Computed properties of Hg3NI3 (Pm)

This crystal was derived from Hg3PI3 (Pm; itself a constructed crystal) by replacing P by N.

The geometry is from r2SCAN (our DFT code, 500 eV cutoff) under symmetry constraints. Values from the hybrid HSE06 (our DFT code), PBEsol (our DFT code) and the machine-learned potential PET-OMAD-S follow a separate relaxation.

Computing times, on virtual CPUs of a shared AMD EPYC server
Method | k-points | One run
r2SCAN (our DFT code) | 4×6×4 | 92 s on 1 CPU
r2SCAN (VASP) | 4×6×4 | not given
PBEsol (our DFT code) | 4×6×4 | 67 s on 1 CPU
LAK (VASP) | 4×6×4 | not given
mTASK (VASP) | 4×6×4 | not given
HSE06 (our DFT code) | 4×6×4 | 2.3 min on 4 CPUs
PET-OMAD-S | n/a | under 1 s on 1 CPU
One run is the wall time to compute the 7-atom cell from scratch, at fixed geometry with those k-points, plus any analysis of its bands, orbitals and charges, which differs between methods.

Spin-orbit coupling is left out of the properties listed below, though the crystal holds Hg and I. The formation energy's elemental references include the I2 molecule.

The crystal is monoclinic, Pm (No. 6), with a = 7.272 Å, b = 4.172 Å, c = 7.311 Å, β = 92.1°. Its sites are N 1a (0.835, 0, 0.714); I 1a (0.347, 0, 0.141), 1b (0.836, 1/2, 0.204), 1b (0.345, 1/2, 0.629); Hg 1a (0.046, 0, 0.920), 1a (0.578, 0, 0.853), 1b (0.848, 1/2, 0.600).

At 0 K, r2SCAN finds no imaginary vibration at the zone centre.

Property | r2SCAN | HSE06 | PBEsol | PET-OMAD-S
Band gap (eV) | 0.26 | 0.73 | 0.03 | n/a
Formation energy (eV/atom) | 0.002 | 0.060 | −0.010 | 0.012
Volume per atom (Å³) | 31.67 | 31.96 | 30.22 | 30.11
Bulk modulus (GPa) | n/a | n/a | 27 | 26
Shear modulus (GPa) | n/a | n/a | 7 | 7
Debye temperature from elasticity (K) | n/a | n/a | 103 | 102
Highest TO phonon at Γ (cm⁻¹) | 522 | 546 | 495 | 502

The r2SCAN gap is so narrow that the bands may be crossed or inverted.